Relaxed structures from a DFT study of the etch step (*O)SiF3 + COF2(g) → *OCOF + SiF4(g) (COF2 breaking the last Si-O back bond; once the site has reacted with 1 HF) on α-quartz SiO2(0001) with 9.7 F per nm²

They can include metastable forms, forms that only their symmetry keeps from distorting, and reference structures, such as a clean host or a free molecule. Many lattices were held, and may come from another functional. Learned potentials proposed many of the starting structures, and made any amorphous part.

A slab (1 C, 17 F, 15 H, 71 O and 35 Si atoms), relaxed in r2SCAN+rVV10 with the first 56 atoms held:
139
Lattice="12.8783 0 0 -6.4392 11.153 0 0 0 25" pbc="T T F"
O 4.898 0.035 6
H 0.004 0.703 6.009
O 0.299 1.628 6
H 8.283 2.296 6.009
O 8.578 3.221 6
H 3.683 3.89 6.009
O 3.978 4.815 6
H -0.916 5.483 6.009
O -0.621 6.408 6
H 7.363 7.076 6.009
O 7.658 8.001 6
H 2.764 8.669 6.009
O 3.058 9.595 6
H -1.836 10.263 6.009
H 6.634 0.006 6.192
H 2.035 1.599 6.192
H 10.314 3.192 6.192
H 5.714 4.786 6.192
H 1.115 6.379 6.192
H -3.484 7.972 6.192
H 4.794 9.565 6.192
O 7.541 0.274 6.441
O 2.942 1.867 6.441
O -1.658 3.46 6.441
O 6.621 5.053 6.441
O 2.022 6.647 6.441
O -2.578 8.24 6.441
O 5.701 9.833 6.441
Si 4.106 0.968 7.098
Si -0.493 2.562 7.098
Si 7.786 4.155 7.098
Si 3.187 5.748 7.098
Si -1.413 7.341 7.098
Si 6.866 8.935 7.098
Si 2.267 10.528 7.098
O 9.677 0.513 7.697
O 5.077 2.107 7.697
O 0.478 3.7 7.697
O 8.757 5.293 7.697
O 4.157 6.887 7.697
O -0.442 8.48 7.697
O -5.042 10.073 7.697
O -0.869 1.538 8.291
O 7.41 3.131 8.291
O 2.81 4.724 8.291
O -1.789 6.317 8.291
O 6.49 7.911 8.291
O 1.891 9.504 8.291
O -2.709 11.097 8.291
Si 10.744 0.739 8.89
Si 6.144 2.333 8.89
Si 1.545 3.926 8.89
Si -3.054 5.519 8.89
Si 5.225 7.113 8.89
Si 0.625 8.706 8.89
Si -3.974 10.299 8.89
O 6.632 0.918 9.491
O 2.051 2.525 9.516
O 10.329 4.111 9.491
O 5.728 5.705 9.493
O 1.125 7.295 9.485
O -3.465 8.892 9.49
O 4.797 10.477 9.486
O 10.044 1.575 10.085
O 5.45 3.172 10.086
O 0.847 4.766 10.084
O 9.123 6.365 10.084
O 4.489 7.937 10.066
O -0.08 9.54 10.086
O -4.673 11.141 10.077
Si 1.718 1.471 10.702
Si 9.996 3.071 10.683
Si 5.398 4.667 10.688
Si 0.805 6.261 10.685
Si -3.8 7.864 10.693
Si 4.428 9.43 10.664
Si -0.144 11.035 10.685
O 2.948 9.716 11.239
O 4.828 0.146 11.303
O 0.24 1.736 11.293
O 8.527 3.343 11.287
O 3.934 4.929 11.307
O -0.661 6.521 11.304
O 7.617 8.167 11.303
O 7.373 0.085 11.875
O 2.785 1.644 11.911
O -1.803 3.258 11.874
O 6.489 4.868 11.866
O 1.899 6.467 11.857
O -2.71 8.038 11.874
O 5.471 9.582 11.878
Si 4.128 0.981 12.499
Si -0.485 2.557 12.481
Si 7.807 4.173 12.473
Si 3.196 5.75 12.492
Si -1.397 7.344 12.486
Si 6.842 8.968 12.476
Si 2.258 10.527 12.455
O 9.692 0.501 13.047
O 5.115 2.153 13.038
O -5.107 10.182 12.995
O 0.496 3.678 13.084
O 8.79 5.304 13.072
O 4.18 6.87 13.109
O -0.411 8.476 13.086
O -0.863 1.537 13.681
O 7.446 3.163 13.683
O 2.788 4.739 13.676
O -1.767 6.34 13.695
O 6.501 7.95 13.685
O 1.917 9.516 13.667
H -5.447 10.685 13.746
O 3.87 0.011 13.755
Si 10.786 0.66 14.215
Si 6.234 2.258 14.192
Si -2.984 5.454 14.235
Si 5.31 7.038 14.245
Si 0.722 8.61 14.222
Si 1.574 3.888 14.269
F 6.781 0.834 14.586
F 5.904 5.633 14.643
F 1.294 7.202 14.622
F 4.931 10.412 14.643
F 10.444 4.04 14.656
F 2.127 2.492 14.755
F -2.901 8.924 14.994
Si -2.996 10.484 15.123
F 10.131 1.295 15.485
F 5.605 2.855 15.502
F 0.835 4.559 15.472
F 9.248 6.103 15.504
F 4.688 7.67 15.534
F 0.097 9.244 15.511
F -4.471 10.854 15.536
F -2.071 10.968 16.286
O 3.5 4.733 16.44
C 4.022 4.068 17.258
F 3.669 2.85 17.601
F 5.046 4.421 17.998

A slab (1 C, 17 F, 15 H, 71 O and 35 Si atoms), relaxed in r2SCAN+rVV10 with the first 56 atoms held:
139
Lattice="12.8783 0 0 -6.4392 11.153 0 0 0 25" pbc="T T F"
O 4.898 0.035 6
H 0.004 0.703 6.009
O 0.299 1.628 6
H 8.283 2.296 6.009
O 8.578 3.221 6
H 3.683 3.89 6.009
O 3.978 4.815 6
H -0.916 5.483 6.009
O -0.621 6.408 6
H 7.363 7.076 6.009
O 7.658 8.001 6
H 2.764 8.669 6.009
O 3.058 9.595 6
H -1.836 10.263 6.009
H 6.634 0.006 6.192
H 2.035 1.599 6.192
H 10.314 3.192 6.192
H 5.714 4.786 6.192
H 1.115 6.379 6.192
H -3.484 7.972 6.192
H 4.794 9.565 6.192
O 7.541 0.274 6.441
O 2.942 1.867 6.441
O -1.658 3.46 6.441
O 6.621 5.053 6.441
O 2.022 6.647 6.441
O -2.578 8.24 6.441
O 5.701 9.833 6.441
Si 4.106 0.968 7.098
Si -0.493 2.562 7.098
Si 7.786 4.155 7.098
Si 3.187 5.748 7.098
Si -1.413 7.341 7.098
Si 6.866 8.935 7.098
Si 2.267 10.528 7.098
O 9.677 0.513 7.697
O 5.077 2.107 7.697
O 0.478 3.7 7.697
O 8.757 5.293 7.697
O 4.157 6.887 7.697
O -0.442 8.48 7.697
O -5.042 10.073 7.697
O -0.869 1.538 8.291
O 7.41 3.131 8.291
O 2.81 4.724 8.291
O -1.789 6.317 8.291
O 6.49 7.911 8.291
O 1.891 9.504 8.291
O -2.709 11.097 8.291
Si 10.744 0.739 8.89
Si 6.144 2.333 8.89
Si 1.545 3.926 8.89
Si -3.054 5.519 8.89
Si 5.225 7.113 8.89
Si 0.625 8.706 8.89
Si -3.974 10.299 8.89
O 6.634 0.918 9.489
O 2.054 2.523 9.508
O 10.323 4.111 9.496
O 5.729 5.706 9.493
O 1.127 7.296 9.491
O -3.465 8.892 9.488
O 4.795 10.476 9.484
O 10.05 1.576 10.089
O 5.45 3.173 10.084
O 0.848 4.763 10.086
O 9.12 6.367 10.081
O 4.491 7.938 10.068
O -0.08 9.539 10.084
O -4.677 11.142 10.075
Si 1.723 1.473 10.697
Si 9.996 3.071 10.69
Si 5.403 4.667 10.688
Si 0.802 6.258 10.687
Si -3.804 7.864 10.69
Si 4.432 9.432 10.665
Si -0.142 11.035 10.684
O 2.954 9.718 11.248
O 4.83 0.143 11.3
O 0.25 1.754 11.293
O 8.529 3.333 11.304
O 3.936 4.931 11.304
O -0.667 6.515 11.298
O 7.613 8.169 11.3
O 7.377 0.084 11.871
O 2.792 1.647 11.901
O -1.797 3.265 11.876
O 6.495 4.868 11.865
O 1.89 6.451 11.87
O -2.714 8.039 11.87
O 5.476 9.593 11.877
Si 4.137 0.989 12.493
Si -0.481 2.563 12.483
Si 7.805 4.167 12.487
Si 3.204 5.751 12.49
Si -1.4 7.343 12.478
Si 6.848 8.981 12.473
Si 2.26 10.532 12.459
O 5.119 2.169 13.013
O -5.093 10.19 12.986
O 9.688 0.508 13.058
O 0.493 3.689 13.105
O 8.793 5.301 13.074
O 4.181 6.884 13.093
O -0.406 8.475 13.066
O -0.855 1.532 13.673
O 7.433 3.174 13.704
O 2.82 4.741 13.69
O -1.767 6.348 13.694
O 6.502 7.97 13.688
O 1.915 9.518 13.669
O 3.882 0.022 13.752
H -5.408 10.677 13.758
Si 10.784 0.676 14.223
Si 6.207 2.274 14.203
Si 1.617 3.847 14.247
Si -2.983 5.46 14.238
Si 5.31 7.054 14.233
Si 0.711 8.619 14.212
F 6.745 0.835 14.56
F 5.895 5.645 14.63
F 1.269 7.216 14.65
F 2.187 2.434 14.658
F 10.46 4.054 14.662
F 4.912 10.427 14.67
F -2.838 8.937 15.008
Si -2.96 10.496 15.129
F 10.148 1.35 15.48
F 5.536 2.866 15.483
F 0.988 4.475 15.534
F 9.247 6.117 15.501
F 4.668 7.669 15.521
F 0.06 9.273 15.483
F -4.443 10.834 15.54
F -2.04 11.002 16.287
F 2.322 10.305 16.787
O 7.506 0.904 17.342
C 1.352 10.924 17.441
F 0.782 10.04 18.23

A slab (1 C, 17 F, 15 H, 71 O and 35 Si atoms), relaxed in r2SCAN+rVV10 with the first 56 atoms held:
139
Lattice="12.8783 0 0 -6.4392 11.153 0 0 0 25" pbc="T T F"
O 4.898 0.035 6
H 0.004 0.703 6.009
O 0.299 1.628 6
H 8.283 2.296 6.009
O 8.578 3.221 6
H 3.683 3.89 6.009
O 3.978 4.815 6
H -0.916 5.483 6.009
O -0.621 6.408 6
H 7.363 7.076 6.009
O 7.658 8.001 6
H 2.764 8.669 6.009
O 3.058 9.595 6
H -1.836 10.263 6.009
H 6.634 0.006 6.192
H 2.035 1.599 6.192
H 10.314 3.192 6.192
H 5.714 4.786 6.192
H 1.115 6.379 6.192
H -3.484 7.972 6.192
H 4.794 9.565 6.192
O 7.541 0.274 6.441
O 2.942 1.867 6.441
O -1.658 3.46 6.441
O 6.621 5.053 6.441
O 2.022 6.647 6.441
O -2.578 8.24 6.441
O 5.701 9.833 6.441
Si 4.106 0.968 7.098
Si -0.493 2.562 7.098
Si 7.786 4.155 7.098
Si 3.187 5.748 7.098
Si -1.413 7.341 7.098
Si 6.866 8.935 7.098
Si 2.267 10.528 7.098
O 9.677 0.513 7.697
O 5.077 2.107 7.697
O 0.478 3.7 7.697
O 8.757 5.293 7.697
O 4.157 6.887 7.697
O -0.442 8.48 7.697
O -5.042 10.073 7.697
O -0.869 1.538 8.291
O 7.41 3.131 8.291
O 2.81 4.724 8.291
O -1.789 6.317 8.291
O 6.49 7.911 8.291
O 1.891 9.504 8.291
O -2.709 11.097 8.291
Si 10.744 0.739 8.89
Si 6.144 2.333 8.89
Si 1.545 3.926 8.89
Si -3.054 5.519 8.89
Si 5.225 7.113 8.89
Si 0.625 8.706 8.89
Si -3.974 10.299 8.89
O 6.638 0.92 9.491
O 2.05 2.523 9.511
O 10.322 4.11 9.495
O 5.729 5.704 9.488
O 1.125 7.296 9.49
O -3.463 8.894 9.491
O 4.795 10.475 9.482
O 10.051 1.576 10.09
O 5.449 3.171 10.084
O 0.846 4.764 10.085
O 9.122 6.368 10.082
O 4.491 7.936 10.068
O -0.077 9.54 10.086
O -4.68 11.142 10.074
Si 1.72 1.472 10.699
Si 9.996 3.072 10.69
Si 5.401 4.667 10.684
Si 0.802 6.258 10.687
Si -3.8 7.865 10.693
Si 4.43 9.431 10.663
Si -0.138 11.035 10.684
O 2.951 9.716 11.241
O 4.83 0.142 11.293
O 0.251 1.754 11.304
O 8.528 3.333 11.303
O 3.935 4.93 11.299
O -0.664 6.518 11.304
O 7.617 8.171 11.302
O 7.375 0.082 11.879
O 2.796 1.644 11.898
O -1.798 3.269 11.875
O 6.492 4.871 11.86
O 1.892 6.451 11.867
O -2.711 8.038 11.875
O 5.475 9.591 11.873
Si 4.138 0.982 12.489
Si -0.484 2.569 12.489
Si 7.804 4.174 12.481
Si 3.205 5.75 12.486
Si -1.397 7.344 12.486
Si 6.847 8.981 12.472
Si 2.261 10.526 12.458
O 5.123 2.158 13.015
O -5.098 10.192 12.988
O 9.695 0.499 13.052
O 0.488 3.698 13.111
O 8.791 5.308 13.065
O 4.183 6.882 13.089
O -0.408 8.475 13.08
O 3.886 0.008 13.743
O -0.865 1.548 13.686
O 7.429 3.185 13.702
O 2.825 4.736 13.684
O -1.768 6.344 13.698
O 6.501 7.969 13.687
O 1.921 9.511 13.667
H -5.413 10.672 13.765
Si 10.79 0.661 14.219
Si 6.204 2.288 14.205
Si 1.627 3.837 14.243
Si -2.993 5.465 14.237
Si 5.309 7.054 14.232
Si 0.72 8.61 14.221
F 6.753 0.87 14.618
F 2.194 2.414 14.619
F 5.893 5.647 14.632
F 1.282 7.198 14.627
F 4.943 10.415 14.639
F 10.433 4.054 14.67
F -2.841 8.942 15.029
Si -2.966 10.5 15.125
F 10.135 1.291 15.491
F 5.523 2.899 15.475
F 1.019 4.447 15.548
F 9.23 6.127 15.493
F 4.662 7.67 15.516
F 0.095 9.252 15.504
F -4.446 10.85 15.532
F -2.046 11.03 16.276
F 3.153 2.336 17.289
C 3.677 1.637 18.28
F 4.932 2.008 18.406
O 3.117 0.837 18.929

A slab (1 C, 17 F, 15 H, 71 O and 35 Si atoms), relaxed in r2SCAN+rVV10 with the first 56 atoms held:
139
Lattice="12.8783 0 0 -6.4392 11.153 0 0 0 25" pbc="T T F"
O 4.898 0.035 6
H 0.004 0.703 6.009
O 0.299 1.628 6
H 8.283 2.296 6.009
O 8.578 3.221 6
H 3.683 3.89 6.009
O 3.978 4.815 6
H -0.916 5.483 6.009
O -0.621 6.408 6
H 7.363 7.076 6.009
O 7.658 8.001 6
H 2.764 8.669 6.009
O 3.058 9.595 6
H -1.836 10.263 6.009
H 6.634 0.006 6.192
H 2.035 1.599 6.192
H 10.314 3.192 6.192
H 5.714 4.786 6.192
H 1.115 6.379 6.192
H -3.484 7.972 6.192
H 4.794 9.565 6.192
O 7.541 0.274 6.441
O 2.942 1.867 6.441
O -1.658 3.46 6.441
O 6.621 5.053 6.441
O 2.022 6.647 6.441
O -2.578 8.24 6.441
O 5.701 9.833 6.441
Si 4.106 0.968 7.098
Si -0.493 2.562 7.098
Si 7.786 4.155 7.098
Si 3.187 5.748 7.098
Si -1.413 7.341 7.098
Si 6.866 8.935 7.098
Si 2.267 10.528 7.098
O 9.677 0.513 7.697
O 5.077 2.107 7.697
O 0.478 3.7 7.697
O 8.757 5.293 7.697
O 4.157 6.887 7.697
O -0.442 8.48 7.697
O -5.042 10.073 7.697
O -0.869 1.538 8.291
O 7.41 3.131 8.291
O 2.81 4.724 8.291
O -1.789 6.317 8.291
O 6.49 7.911 8.291
O 1.891 9.504 8.291
O -2.709 11.097 8.291
Si 10.744 0.739 8.89
Si 6.144 2.333 8.89
Si 1.545 3.926 8.89
Si -3.054 5.519 8.89
Si 5.225 7.113 8.89
Si 0.625 8.706 8.89
Si -3.974 10.299 8.89
O 6.636 0.92 9.492
O 2.049 2.524 9.513
O 10.328 4.11 9.49
O 5.729 5.704 9.489
O 1.125 7.296 9.49
O -3.465 8.893 9.49
O 4.796 10.476 9.484
O 10.049 1.576 10.088
O 5.449 3.171 10.085
O 0.847 4.765 10.085
O 9.122 6.366 10.083
O 4.491 7.936 10.068
O -0.078 9.54 10.085
O -4.677 11.142 10.076
Si 1.721 1.472 10.701
Si 9.998 3.073 10.684
Si 5.398 4.667 10.684
Si 0.802 6.259 10.688
Si -3.802 7.864 10.693
Si 4.431 9.431 10.663
Si -0.139 11.035 10.685
O 2.95 9.714 11.239
O 4.833 0.144 11.3
O 0.249 1.748 11.305
O 8.528 3.343 11.289
O 3.933 4.929 11.3
O -0.663 6.52 11.307
O 7.613 8.167 11.301
O 7.377 0.082 11.877
O 2.797 1.647 11.899
O -1.801 3.267 11.873
O 6.489 4.87 11.862
O 1.894 6.456 11.866
O -2.713 8.038 11.875
O 5.474 9.587 11.875
Si 4.136 0.982 12.496
Si -0.486 2.568 12.487
Si 7.807 4.178 12.472
Si 3.203 5.75 12.487
Si -1.398 7.347 12.487
Si 6.847 8.977 12.474
Si 2.262 10.523 12.457
O 9.697 0.496 13.049
O 5.122 2.158 13.027
O -5.098 10.186 12.988
O 0.487 3.699 13.101
O 8.789 5.313 13.062
O 4.185 6.876 13.094
O -0.411 8.478 13.084
O 3.881 0.009 13.748
O -0.87 1.554 13.688
O 7.444 3.176 13.687
O 2.816 4.738 13.683
O -1.771 6.347 13.7
O 6.502 7.965 13.69
O 1.922 9.508 13.665
H -5.377 10.635 13.797
Si 10.787 0.663 14.219
Si 6.228 2.273 14.193
Si 1.617 3.838 14.241
Si -2.998 5.473 14.237
Si 5.312 7.046 14.235
Si 0.716 8.617 14.225
F 6.777 0.853 14.594
F 2.189 2.417 14.614
F 5.901 5.638 14.632
F 1.272 7.205 14.642
F 4.94 10.419 14.646
F 10.422 4.062 14.679
F -2.8 8.969 15.078
Si -2.949 10.528 15.151
F 10.123 1.294 15.486
F 5.581 2.884 15.486
F 0.988 4.449 15.535
F 9.219 6.142 15.487
F 4.669 7.657 15.525
F 0.096 9.27 15.505
F -4.443 10.844 15.537
F -2.041 11.095 16.287
F 3.746 4.805 16.569
O 3.2 2.827 17.423
C 3.889 3.776 17.388
F 4.927 4.02 18.154

A slab (1 C, 13 F, 15 H, 71 O and 34 Si atoms), relaxed in r2SCAN+rVV10 with the first 56 atoms held:
134
Lattice="12.8783 0 0 -6.4392 11.153 0 0 0 25" pbc="T T F"
O 4.898 0.035 6
H 0.004 0.703 6.009
O 0.299 1.628 6
H 8.283 2.296 6.009
O 8.578 3.221 6
H 3.683 3.89 6.009
O 3.978 4.815 6
H -0.916 5.483 6.009
O -0.621 6.408 6
H 7.363 7.076 6.009
O 7.658 8.001 6
H 2.764 8.669 6.009
O 3.058 9.595 6
H -1.836 10.263 6.009
H 6.634 0.006 6.192
H 2.035 1.599 6.192
H 10.314 3.192 6.192
H 5.714 4.786 6.192
H 1.115 6.379 6.192
H -3.484 7.972 6.192
H 4.794 9.565 6.192
O 7.541 0.274 6.441
O 2.942 1.867 6.441
O -1.658 3.46 6.441
O 6.621 5.053 6.441
O 2.022 6.647 6.441
O -2.578 8.24 6.441
O 5.701 9.833 6.441
Si 4.106 0.968 7.098
Si -0.493 2.562 7.098
Si 7.786 4.155 7.098
Si 3.187 5.748 7.098
Si -1.413 7.341 7.098
Si 6.866 8.935 7.098
Si 2.267 10.528 7.098
O 9.677 0.513 7.697
O 5.077 2.107 7.697
O 0.478 3.7 7.697
O 8.757 5.293 7.697
O 4.157 6.887 7.697
O -0.442 8.48 7.697
O -5.042 10.073 7.697
O -0.869 1.538 8.291
O 7.41 3.131 8.291
O 2.81 4.724 8.291
O -1.789 6.317 8.291
O 6.49 7.911 8.291
O 1.891 9.504 8.291
O -2.709 11.097 8.291
Si 10.744 0.739 8.89
Si 6.144 2.333 8.89
Si 1.545 3.926 8.89
Si -3.054 5.519 8.89
Si 5.225 7.113 8.89
Si 0.625 8.706 8.89
Si -3.974 10.299 8.89
O 6.644 0.92 9.484
O 2.048 2.526 9.521
O 10.342 4.112 9.483
O 5.723 5.697 9.48
O 1.127 7.299 9.495
O -3.475 8.888 9.487
O 4.786 10.471 9.479
O 10.055 1.579 10.089
O 5.449 3.164 10.092
O 0.844 4.766 10.082
O 9.117 6.359 10.081
O 4.491 7.932 10.069
O -0.078 9.544 10.085
O -4.664 11.145 10.084
Si 1.724 1.473 10.712
Si 10.013 3.078 10.681
Si 5.396 4.667 10.68
Si 0.799 6.258 10.688
Si -3.828 7.858 10.687
Si 4.435 9.428 10.665
Si -0.116 11.039 10.683
O 4.863 0.171 11.313
O 0.258 1.742 11.324
O 8.54 3.36 11.273
O 3.93 4.927 11.3
O -0.672 6.522 11.294
O 7.58 8.141 11.278
O 2.956 9.699 11.255
O 7.397 0.091 11.872
O 2.816 1.663 11.903
O -1.787 3.272 11.871
O 6.488 4.87 11.854
O 1.883 6.445 11.874
O -2.736 8.036 11.868
O 5.489 9.602 11.862
Si 4.155 1.006 12.489
Si -0.484 2.561 12.503
Si 7.813 4.184 12.457
Si 3.202 5.75 12.489
Si -1.411 7.354 12.466
Si 6.852 8.981 12.471
Si 2.272 10.522 12.466
O -5.13 10.196 12.994
O 9.708 0.491 13.054
O 5.093 2.141 13.144
O 0.498 3.691 13.112
O 8.785 5.324 13.055
O 4.179 6.883 13.089
O -0.43 8.496 13.056
O -0.886 1.576 13.714
O 7.456 3.169 13.657
O 2.827 4.736 13.69
O -1.778 6.37 13.695
O 6.509 7.951 13.675
O 1.897 9.52 13.676
O -2.588 11.04 13.666
H -4.811 10.168 13.92
Si 10.79 0.658 14.236
Si 1.629 3.835 14.247
Si -3.011 5.501 14.233
Si 5.313 7.048 14.226
Si 0.676 8.641 14.218
Si 6.262 2.294 14.254
F 6.833 0.878 14.635
F 2.207 2.416 14.636
F 5.89 5.634 14.618
F 10.402 4.099 14.706
F 1.217 7.229 14.654
F 4.921 10.411 14.669
C -2.985 11.052 14.919
O -3.912 10.451 15.366
F 10.109 1.295 15.492
F 5.69 2.958 15.547
F 1.016 4.446 15.549
F 9.207 6.211 15.462
F 4.67 7.658 15.515
F 0.014 9.299 15.476
F 4.247 0.633 15.688

A slab (1 C, 13 F, 15 H, 71 O and 34 Si atoms), relaxed in r2SCAN+rVV10 with the first 56 atoms held:
134
Lattice="12.8783 0 0 -6.4392 11.153 0 0 0 25" pbc="T T F"
O 4.898 0.035 6
H 0.004 0.703 6.009
O 0.299 1.628 6
H 8.283 2.296 6.009
O 8.578 3.221 6
H 3.683 3.89 6.009
O 3.978 4.815 6
H -0.916 5.483 6.009
O -0.621 6.408 6
H 7.363 7.076 6.009
O 7.658 8.001 6
H 2.764 8.669 6.009
O 3.058 9.595 6
H -1.836 10.263 6.009
H 6.634 0.006 6.192
H 2.035 1.599 6.192
H 10.314 3.192 6.192
H 5.714 4.786 6.192
H 1.115 6.379 6.192
H -3.484 7.972 6.192
H 4.794 9.565 6.192
O 7.541 0.274 6.441
O 2.942 1.867 6.441
O -1.658 3.46 6.441
O 6.621 5.053 6.441
O 2.022 6.647 6.441
O -2.578 8.24 6.441
O 5.701 9.833 6.441
Si 4.106 0.968 7.098
Si -0.493 2.562 7.098
Si 7.786 4.155 7.098
Si 3.187 5.748 7.098
Si -1.413 7.341 7.098
Si 6.866 8.935 7.098
Si 2.267 10.528 7.098
O 9.677 0.513 7.697
O 5.077 2.107 7.697
O 0.478 3.7 7.697
O 8.757 5.293 7.697
O 4.157 6.887 7.697
O -0.442 8.48 7.697
O -5.042 10.073 7.697
O -0.869 1.538 8.291
O 7.41 3.131 8.291
O 2.81 4.724 8.291
O -1.789 6.317 8.291
O 6.49 7.911 8.291
O 1.891 9.504 8.291
O -2.709 11.097 8.291
Si 10.744 0.739 8.89
Si 6.144 2.333 8.89
Si 1.545 3.926 8.89
Si -3.054 5.519 8.89
Si 5.225 7.113 8.89
Si 0.625 8.706 8.89
Si -3.974 10.299 8.89
O 6.652 0.92 9.479
O 2.049 2.529 9.526
O 10.337 4.11 9.483
O 5.72 5.697 9.482
O 1.128 7.301 9.496
O -3.478 8.889 9.494
O 4.791 10.473 9.48
O 10.052 1.578 10.087
O 5.447 3.162 10.093
O 0.839 4.769 10.079
O 9.123 6.357 10.085
O 4.496 7.936 10.071
O -0.083 9.545 10.082
O -4.666 11.148 10.079
Si 1.717 1.474 10.712
Si 10.003 3.077 10.681
Si 5.391 4.665 10.682
Si 0.796 6.259 10.688
Si -3.83 7.853 10.688
Si 4.432 9.432 10.666
Si -0.118 11.042 10.676
O 2.951 9.705 11.246
O 4.856 0.185 11.289
O 0.251 1.747 11.321
O 8.529 3.355 11.27
O 3.923 4.923 11.297
O -0.677 6.534 11.291
O 7.579 8.124 11.287
O 7.384 0.083 11.875
O 2.808 1.649 11.908
O -1.797 3.271 11.871
O 6.48 4.864 11.859
O 1.879 6.442 11.875
O -2.745 8.044 11.879
O 5.479 9.606 11.872
Si 4.145 0.986 12.49
Si -0.493 2.563 12.503
Si 7.795 4.16 12.466
Si 3.196 5.742 12.491
Si -1.417 7.35 12.472
Si 6.841 8.975 12.465
Si 2.265 10.521 12.463
O 9.698 0.492 13.049
O -5.179 10.234 12.966
O 0.484 3.698 13.108
O 8.769 5.295 13.072
O 4.178 6.873 13.09
O -0.443 8.491 13.074
O 5.079 2.072 13.207
H -4.283 10.106 13.3
O 7.427 3.132 13.644
O -2.667 10.938 13.593
O -0.897 1.574 13.709
O 2.819 4.725 13.687
O -1.791 6.352 13.684
O 6.506 7.95 13.671
O 1.9 9.504 13.663
Si 10.78 0.658 14.233
Si 1.615 3.831 14.248
Si -3.018 5.484 14.239
Si 5.312 7.045 14.226
Si 0.686 8.625 14.218
Si 6.262 2.251 14.303
F 2.172 2.408 14.635
F 5.895 5.636 14.624
F 1.228 7.209 14.636
F 6.899 0.855 14.657
F 10.403 4.09 14.722
F 4.901 10.406 14.663
C -2.555 10.923 14.92
F -3.077 9.772 15.346
F 10.1 1.295 15.489
F 1.002 4.457 15.542
F 9.209 6.207 15.466
F 4.669 7.662 15.512
F 0.041 9.281 15.485
O 4.348 0.582 15.642
F 5.748 2.965 15.589

A slab (1 C, 13 F, 15 H, 71 O and 34 Si atoms), relaxed in r2SCAN+rVV10 with the first 56 atoms held:
134
Lattice="12.8783 0 0 -6.4392 11.153 0 0 0 25" pbc="T T F"
O 4.898 0.035 6
H 0.004 0.703 6.009
O 0.299 1.628 6
H 8.283 2.296 6.009
O 8.578 3.221 6
H 3.683 3.89 6.009
O 3.978 4.815 6
H -0.916 5.483 6.009
O -0.621 6.408 6
H 7.363 7.076 6.009
O 7.658 8.001 6
H 2.764 8.669 6.009
O 3.058 9.595 6
H -1.836 10.263 6.009
H 6.634 0.006 6.192
H 2.035 1.599 6.192
H 10.314 3.192 6.192
H 5.714 4.786 6.192
H 1.115 6.379 6.192
H -3.484 7.972 6.192
H 4.794 9.565 6.192
O 7.541 0.274 6.441
O 2.942 1.867 6.441
O -1.658 3.46 6.441
O 6.621 5.053 6.441
O 2.022 6.647 6.441
O -2.578 8.24 6.441
O 5.701 9.833 6.441
Si 4.106 0.968 7.098
Si -0.493 2.562 7.098
Si 7.786 4.155 7.098
Si 3.187 5.748 7.098
Si -1.413 7.341 7.098
Si 6.866 8.935 7.098
Si 2.267 10.528 7.098
O 9.677 0.513 7.697
O 5.077 2.107 7.697
O 0.478 3.7 7.697
O 8.757 5.293 7.697
O 4.157 6.887 7.697
O -0.442 8.48 7.697
O -5.042 10.073 7.697
O -0.869 1.538 8.291
O 7.41 3.131 8.291
O 2.81 4.724 8.291
O -1.789 6.317 8.291
O 6.49 7.911 8.291
O 1.891 9.504 8.291
O -2.709 11.097 8.291
Si 10.744 0.739 8.89
Si 6.144 2.333 8.89
Si 1.545 3.926 8.89
Si -3.054 5.519 8.89
Si 5.225 7.113 8.89
Si 0.625 8.706 8.89
Si -3.974 10.299 8.89
O 6.689 0.924 9.459
O 2.054 2.53 9.533
O 10.32 4.112 9.498
O 5.72 5.7 9.491
O 1.125 7.301 9.501
O -3.464 8.896 9.493
O 4.795 10.477 9.488
O 10.043 1.576 10.085
O 5.448 3.159 10.092
O 0.84 4.765 10.078
O 9.113 6.374 10.078
O 4.488 7.937 10.066
O -0.081 9.548 10.078
O -4.685 11.143 10.073
Si 1.708 1.468 10.709
Si 9.976 3.07 10.686
Si 5.387 4.66 10.683
Si 0.797 6.255 10.689
Si -3.803 7.87 10.699
Si 4.42 9.431 10.665
Si -0.12 11.052 10.65
O 4.84 0.239 11.19
O 2.935 9.718 11.233
O 0.234 1.755 11.303
O 8.503 3.332 11.283
O 3.915 4.911 11.291
O -0.672 6.505 11.3
O 7.629 8.21 11.328
O 7.355 0.078 11.881
O 2.768 1.601 11.935
O -1.831 3.26 11.884
O 6.466 4.857 11.869
O 1.882 6.436 11.876
O -2.707 8.031 11.873
O 5.454 9.582 11.885
Si 4.131 0.93 12.46
Si -0.508 2.569 12.486
Si 7.77 4.135 12.483
Si 3.19 5.721 12.491
Si -1.404 7.323 12.486
Si 6.83 8.991 12.5
Si 2.245 10.521 12.455
O 9.679 0.498 13.043
O 0.452 3.709 13.099
O 8.75 5.262 13.093
O 4.174 6.844 13.098
O -0.408 8.439 13.095
O -5.17 10.223 13.063
O 5.033 2.049 13.181
O -2.526 10.801 13.476
O -0.883 1.546 13.685
O 7.381 3.104 13.655
O 2.807 4.693 13.676
O -1.798 6.318 13.685
O 6.485 7.947 13.686
O 1.91 9.506 13.662
H -5.558 10.726 13.787
Si 10.761 0.671 14.218
Si 1.58 3.837 14.245
Si 5.3 7.027 14.237
Si 0.72 8.6 14.231
Si 6.196 2.228 14.289
Si -3.03 5.466 14.251
F 5.894 5.626 14.642
F 1.304 7.199 14.647
F 6.805 0.827 14.673
F 2.083 2.402 14.654
F 10.388 4.073 14.746
F 4.915 10.429 14.658
C -2.572 10.736 14.796
F -2.892 9.486 15.133
F 10.101 1.315 15.478
F 0.969 4.498 15.522
F 9.199 6.198 15.473
F 4.651 7.649 15.518
F 0.085 9.246 15.507
O 4.074 0.435 15.594
F 5.648 2.927 15.57
